Relaxed structures: F-43m CdS(110) on I-43d Sc4C3(110)

3 cells of CdS(110) on 2 of Sc4C3(110), with [1-1-2] along [001]; the film is strained by +0.2% and +0.2% in the plane and −0.2% along its normal. The learned potential PET-MAD placed the film on the substrate, for up to three pairs of terminations. DFT then relaxed up to 6 Å on each side of the interface, with the rest of the substrate held and the rest of the film rigid, and the same atoms of each slab alone.

The interface (54 C, 33 Cd, 33 S and 72 Sc atoms), relaxed in r2SCAN+rVV10:
192
Lattice="4.1534 5.8738 0 -8.3068 5.8738 0 0 0 60.48" pbc="T T F"
Sc 1.478 2.599 7.869
Sc -0.599 8.473 7.869
Sc -4.032 6.428 8.164
Sc 2.198 6.428 8.164
C -0.371 1.999 8.597
C -2.448 7.873 8.597
C -5.685 7.377 9.268
C 0.545 7.377 9.268
C -3.569 4.795 9.682
C 2.661 4.795 9.682
Sc -7.935 6.173 9.924
Sc -1.705 6.173 9.924
Sc -1.645 2.975 10.161
Sc -3.722 8.849 10.161
Sc 1.463 3.024 10.569
Sc -0.614 8.898 10.569
Sc -4.977 6.101 10.967
Sc 1.253 6.101 10.967
C -0.537 4.737 11.188
C -2.614 10.611 11.188
C -0.528 1.443 11.709
C -2.604 7.316 11.709
C -3.681 2.607 12.426
C -5.758 8.481 12.426
Sc -2.845 4.689 12.463
Sc -4.922 10.563 12.463
Sc 0.209 3.796 13.024
Sc -7.071 6.737 12.983
Sc -0.841 6.737 12.983
Sc -1.867 9.669 13.024
Sc -1.868 1.763 13.487
Sc -3.945 7.637 13.487
C -4.673 5.507 13.612
C 1.558 5.507 13.612
C -1.557 4.405 14.248
C -3.634 10.279 14.248
C 0.519 1.836 14.884
C -1.557 7.709 14.884
Sc -3.945 3.232 15.009
Sc 2.285 3.232 15.009
Sc -5.817 5.874 15.52
Sc -2.702 5.874 15.52
Sc 0.413 5.874 15.52
Sc 3.528 5.874 15.52
Sc -0.83 3.232 16.03
Sc -2.906 9.106 16.03
C -2.596 1.836 16.155
C -4.673 7.709 16.155
C -4.673 4.405 16.791
C 1.558 4.405 16.791
C -7.788 5.507 17.427
C -1.558 5.507 17.427
Sc 1.247 1.763 17.552
Sc -0.83 7.637 17.552
Sc -2.906 3.816 18.063
Sc -3.945 6.753 18.063
Sc 2.285 6.753 18.063
Sc -4.983 9.689 18.063
Sc -6.022 4.7 18.574
Sc 0.208 4.7 18.574
C -0.519 2.57 18.699
C -2.596 8.444 18.699
C -5.711 7.342 19.335
C 0.519 7.342 19.335
C -3.634 4.772 19.971
C 2.596 4.772 19.971
Sc 0.209 0.295 20.096
Sc -1.868 6.169 20.096
Sc -1.664 2.937 20.606
Sc 1.451 2.937 20.606
Sc -3.741 8.811 20.606
Sc -0.625 8.811 20.606
Sc -4.983 6.169 21.117
Sc 1.247 6.169 21.117
C -6.749 4.772 21.242
C -0.519 4.772 21.242
C -0.519 1.468 21.878
C -2.596 7.342 21.878
C -3.634 2.57 22.514
C -5.711 8.444 22.514
Sc -2.906 4.7 22.639
Sc 3.324 4.7 22.639
Sc 0.208 3.816 23.15
Sc -7.06 6.753 23.15
Sc -0.83 6.753 23.15
Sc -1.868 9.689 23.15
Sc -1.868 1.763 23.661
Sc -3.945 7.637 23.661
C -4.673 5.507 23.786
C 1.558 5.507 23.786
C -1.557 4.405 24.422
C -3.634 10.279 24.422
C 0.519 1.836 25.057
C -1.557 7.709 25.057
Sc -3.929 3.214 25.193
Sc -6.029 9.09 25.194
Sc -5.793 5.85 25.727
Sc -2.721 5.852 25.694
Sc 0.417 5.882 25.664
Sc 3.515 5.886 25.66
Sc -0.834 3.261 26.218
Sc -2.929 9.082 26.21
C -2.569 1.826 26.331
C -4.728 7.713 26.511
C 1.572 4.449 26.893
C -4.643 4.359 26.957
C -1.585 5.495 27.512
C -3.59 11.348 27.497
Sc -7.031 7.589 27.721
Sc -0.824 7.611 27.683
Sc -4.995 9.756 28.135
Sc 2.387 6.825 28.264
Sc -2.845 3.726 28.386
Sc -3.77 6.675 28.436
Sc -5.945 4.689 28.675
Sc 0.193 4.881 28.653
C -0.401 2.726 28.79
C -2.578 8.471 28.881
C 0.605 7.321 29.432
C -5.878 7.085 29.789
C 2.267 4.683 30.025
C -4.063 4.519 30.074
Cd -8.149 5.865 30.358
Sc 1.021 2.812 30.513
Sc -0.989 8.364 30.57
Cd -4.276 8.683 30.632
Sc 1.408 6.267 31.273
Cd -2.369 3.818 31.432
Sc -5.065 5.816 31.418
S -1.122 6.053 31.854
S -2.68 10.012 32.076
S -0.681 1.872 32.18
S 1.768 4.884 33.772
S -5.074 6.94 33.816
S -3.664 3.024 33.866
Cd 1.063 2.459 34.052
Cd -0.243 6.424 34.195
Cd -5.68 4.466 34.353
Cd 3.052 5.389 35.885
Cd -2.345 3.417 35.987
Cd -3.779 7.373 35.978
S -0.302 1.927 36.083
S -1.73 5.892 36.099
S -3.15 9.821 36.126
Cd 1.12 2.479 38.093
S -3.731 2.968 38.092
Cd -5.803 4.437 38.093
S 1.807 4.926 38.092
Cd -0.265 6.395 38.093
S -5.116 6.884 38.092
S -0.27 1.989 40.161
Cd -2.341 3.458 40.162
Cd 3.197 5.416 40.162
S -1.655 5.905 40.161
Cd -3.726 7.374 40.162
S -3.039 9.821 40.161
Cd 1.12 2.479 42.231
S -3.731 2.968 42.23
Cd -5.803 4.437 42.231
S 1.807 4.926 42.23
Cd -0.265 6.395 42.231
S -5.116 6.884 42.23
S -0.27 1.989 44.299
Cd -2.341 3.458 44.299
Cd 3.197 5.416 44.299
S -1.655 5.905 44.299
Cd -3.726 7.374 44.299
S -3.039 9.821 44.299
Cd 1.12 2.479 46.368
S -3.731 2.968 46.368
Cd -5.803 4.437 46.368
S 1.807 4.926 46.368
Cd -0.265 6.395 46.368
S -5.116 6.884 46.368
Cd -2.299 3.478 48.375
Cd 3.239 5.436 48.375
Cd -3.684 7.394 48.375
S -0.23 2.009 48.466
S -1.614 5.924 48.466
S -2.999 9.84 48.466
S -3.713 2.984 50.438
S 1.825 4.942 50.438
S -5.098 6.899 50.438
Cd 1.147 2.499 50.603
Cd -5.775 4.457 50.603
Cd -0.238 6.415 50.603
Cd -1.928 3.615 52.049
Cd 3.61 5.572 52.049
Cd -3.312 7.53 52.049
S -0.156 2.038 52.694
S -1.54 5.954 52.694
S -2.924 9.87 52.694

The strained slab of F-43m CdS(110) alone (33 Cd and 33 S atoms), relaxed in r2SCAN+rVV10:
66
Lattice="4.1534 5.8738 0 -8.3068 5.8738 0 0 0 34.56" pbc="T T F"
S -0.175 2.027 6.816
S -1.559 5.943 6.816
S -2.944 9.859 6.816
Cd -1.947 3.603 7.46
Cd 3.591 5.561 7.46
Cd -3.332 7.519 7.461
Cd 1.128 2.488 8.907
Cd -5.795 4.446 8.907
Cd -0.257 6.404 8.907
S -3.732 2.973 9.073
S 1.805 4.931 9.073
S -5.117 6.888 9.073
S -0.249 1.998 11.046
S -1.633 5.913 11.046
S -3.018 9.829 11.046
Cd -2.318 3.467 11.134
Cd 3.22 5.425 11.134
Cd -3.703 7.383 11.134
Cd 1.101 2.468 13.143
S -3.751 2.957 13.142
Cd -5.822 4.426 13.143
S 1.787 4.915 13.142
Cd -0.284 6.384 13.143
S -5.135 6.873 13.142
S -0.289 1.978 15.211
Cd -2.361 3.447 15.211
Cd 3.177 5.405 15.211
S -1.674 5.894 15.211
Cd -3.745 7.363 15.211
S -3.058 9.81 15.211
Cd 1.101 2.468 17.28
S -3.751 2.957 17.28
Cd -5.822 4.426 17.28
S 1.787 4.915 17.28
Cd -0.284 6.384 17.28
S -5.135 6.873 17.28
S -0.289 1.978 19.349
Cd -2.361 3.447 19.349
Cd 3.177 5.405 19.349
S -1.674 5.894 19.349
Cd -3.745 7.363 19.349
S -3.058 9.81 19.349
Cd 1.101 2.468 21.418
S -3.751 2.957 21.417
Cd -5.822 4.426 21.418
S 1.787 4.915 21.417
Cd -0.284 6.384 21.418
S -5.135 6.873 21.417
Cd -2.318 3.467 23.425
Cd 3.22 5.425 23.425
Cd -3.703 7.383 23.425
S -0.249 1.997 23.515
S -1.634 5.913 23.515
S -3.018 9.829 23.515
S -3.732 2.973 25.487
S 1.806 4.93 25.487
S -5.117 6.888 25.487
Cd 1.128 2.488 25.653
Cd -5.795 4.446 25.653
Cd -0.257 6.404 25.653
Cd -1.947 3.603 27.099
Cd 3.591 5.561 27.099
Cd -3.332 7.519 27.099
S -0.175 2.027 27.744
S -1.559 5.943 27.744
S -2.944 9.859 27.744

The interface (54 C, 33 Cd, 33 S and 72 Sc atoms), relaxed in r2SCAN+rVV10:
192
Lattice="4.1534 5.8738 0 -8.3068 5.8738 0 0 0 60.48" pbc="T T F"
Sc -2.844 3.033 7.688
Sc -4.921 8.907 7.688
Sc -5.584 5.035 8.048
Sc 0.646 5.035 8.048
C -0.816 3.442 8.17
C -2.892 9.315 8.17
C -5.887 7.149 8.827
C 0.343 7.149 8.827
C -3.681 4.554 9.223
C 2.549 4.554 9.223
Sc -8.104 6.019 9.466
Sc -1.874 6.019 9.466
Sc 1.414 2.843 10.054
Sc -0.663 8.717 10.054
Sc -1.598 3.063 10.155
Sc -3.675 8.937 10.155
Sc -4.972 6.176 10.608
Sc 1.259 6.176 10.608
C -6.831 4.885 10.936
C -0.601 4.885 10.936
C -0.565 1.365 11.251
C -2.642 7.239 11.251
C -5.715 8.434 11.992
C 0.515 8.434 11.992
Sc -2.888 4.703 12.159
Sc -4.965 10.576 12.159
Sc -7.077 6.736 12.6
Sc -0.847 6.736 12.6
Sc 0.237 3.838 12.67
Sc -1.839 9.712 12.67
Sc -1.868 1.763 13.142
Sc -3.945 7.637 13.142
C -4.673 5.507 13.267
C 1.558 5.507 13.267
C -1.557 4.405 13.903
C -3.634 10.279 13.903
C 0.519 1.836 14.539
C -1.557 7.709 14.539
Sc -3.945 3.232 14.664
Sc 2.285 3.232 14.664
Sc -5.817 5.874 15.175
Sc -2.702 5.874 15.175
Sc 0.413 5.874 15.175
Sc 3.528 5.874 15.175
Sc -0.83 3.232 15.686
Sc -2.906 9.106 15.686
C -2.596 1.836 15.811
C -4.673 7.709 15.811
C -4.673 4.405 16.447
C 1.558 4.405 16.447
C -7.788 5.507 17.083
C -1.558 5.507 17.083
Sc 1.247 1.763 17.208
Sc -0.83 7.637 17.208
Sc -2.906 3.816 17.718
Sc -3.945 6.753 17.718
Sc 2.285 6.753 17.718
Sc -4.983 9.689 17.718
Sc -6.022 4.7 18.229
Sc 0.208 4.7 18.229
C -0.519 2.57 18.354
C -2.596 8.444 18.354
C -5.711 7.342 18.99
C 0.519 7.342 18.99
C -3.634 4.772 19.626
C 2.596 4.772 19.626
Sc 0.209 0.295 19.751
Sc -1.868 6.169 19.751
Sc -1.664 2.937 20.262
Sc 1.451 2.937 20.262
Sc -3.741 8.811 20.262
Sc -0.625 8.811 20.262
Sc -4.983 6.169 20.773
Sc 1.247 6.169 20.773
C -6.749 4.772 20.898
C -0.519 4.772 20.898
C -0.519 1.468 21.534
C -2.596 7.342 21.534
C -3.634 2.57 22.169
C -5.711 8.444 22.169
Sc -2.906 4.7 22.294
Sc 3.324 4.7 22.294
Sc 0.208 3.816 22.805
Sc -7.06 6.753 22.805
Sc -0.83 6.753 22.805
Sc -1.868 9.689 22.805
Sc -1.868 1.763 23.316
Sc -3.945 7.637 23.316
C -4.673 5.507 23.441
C 1.558 5.507 23.441
C -1.557 4.405 24.077
C -3.634 10.279 24.077
C 0.519 1.836 24.713
C -1.557 7.709 24.713
Sc -3.973 3.24 24.87
Sc -6.004 9.101 24.861
Sc -2.706 5.922 25.307
Sc 3.552 5.854 25.334
Sc -5.828 5.829 25.394
Sc 0.417 5.856 25.374
Sc -0.88 3.247 25.808
Sc -2.921 9.114 25.883
C -4.666 7.677 25.956
C 1.532 7.718 26.019
C -4.746 4.326 26.722
C 1.619 4.417 26.729
C -1.413 5.467 27.025
C -7.653 5.442 27.086
Sc 1.234 1.81 27.287
Sc -0.792 7.639 27.382
Sc -2.824 4.008 27.822
Sc 2.33 6.738 27.861
Sc -4.086 6.747 27.956
Sc -4.883 9.723 28.003
Sc 0.122 4.67 28.386
Sc -6.182 4.583 28.61
C -2.648 8.304 28.573
C -0.766 2.593 28.697
C -5.769 7.723 29.007
C 0.519 6.84 29.249
C -3.191 4.923 29.765
Sc -1.705 6.715 29.941
C -4.246 10.763 30.091
Sc 0.645 1.444 30.16
Sc -2.49 2.787 30.291
Sc -4.325 8.506 30.534
Cd 1.941 5.607 30.728
Cd -3.88 5.469 31.807
S -2.286 7.801 32.041
S -1.181 1.746 32.105
S -5.924 7.191 32.197
Cd -3.579 11.039 32.219
S 0.606 4.718 33.787
S -3.694 4.383 34.078
Cd -1.396 3.255 34.172
Cd -5.944 8.845 34.167
Cd -1.57 8.753 34.292
S -3.72 10.142 34.459
S -1.577 1.634 36.122
Cd -3.673 5.915 36.126
Cd 0.616 5.86 36.05
Cd -7.853 6.044 36.25
S -5.734 7.381 36.207
S -1.524 7.256 36.265
Cd -1.551 3.017 38.229
S -3.627 4.481 38.228
S 0.527 4.481 38.228
Cd -5.705 8.891 38.229
Cd -1.551 8.891 38.229
S -3.627 10.354 38.228
S -1.55 1.544 40.297
Cd -7.781 5.954 40.298
Cd -3.628 5.954 40.298
Cd 0.526 5.954 40.298
S -5.703 7.417 40.297
S -1.55 7.417 40.297
Cd -1.551 3.017 42.367
S -3.627 4.481 42.366
S 0.527 4.481 42.366
Cd -5.705 8.891 42.367
Cd -1.551 8.891 42.367
S -3.627 10.354 42.366
S -1.55 1.544 44.435
Cd -7.781 5.954 44.435
Cd -3.628 5.954 44.435
Cd 0.526 5.954 44.435
S -5.703 7.417 44.435
S -1.55 7.417 44.435
Cd -1.551 3.017 46.504
S -3.627 4.481 46.504
S 0.527 4.481 46.504
Cd -5.705 8.891 46.504
Cd -1.551 8.891 46.504
S -3.627 10.354 46.504
Cd -7.777 6.001 48.511
Cd -3.623 6.001 48.511
Cd 0.53 6.001 48.511
S -1.545 1.588 48.602
S -5.699 7.462 48.602
S -1.545 7.462 48.602
S -3.618 4.503 50.574
S 0.535 4.503 50.574
S -3.618 10.377 50.574
Cd -1.542 3.05 50.739
Cd -5.695 8.923 50.739
Cd -1.542 8.923 50.739
Cd -7.772 6.396 52.185
Cd -3.619 6.396 52.185
Cd 0.535 6.396 52.185
S -1.542 1.668 52.83
S -5.696 7.542 52.83
S -1.542 7.542 52.83
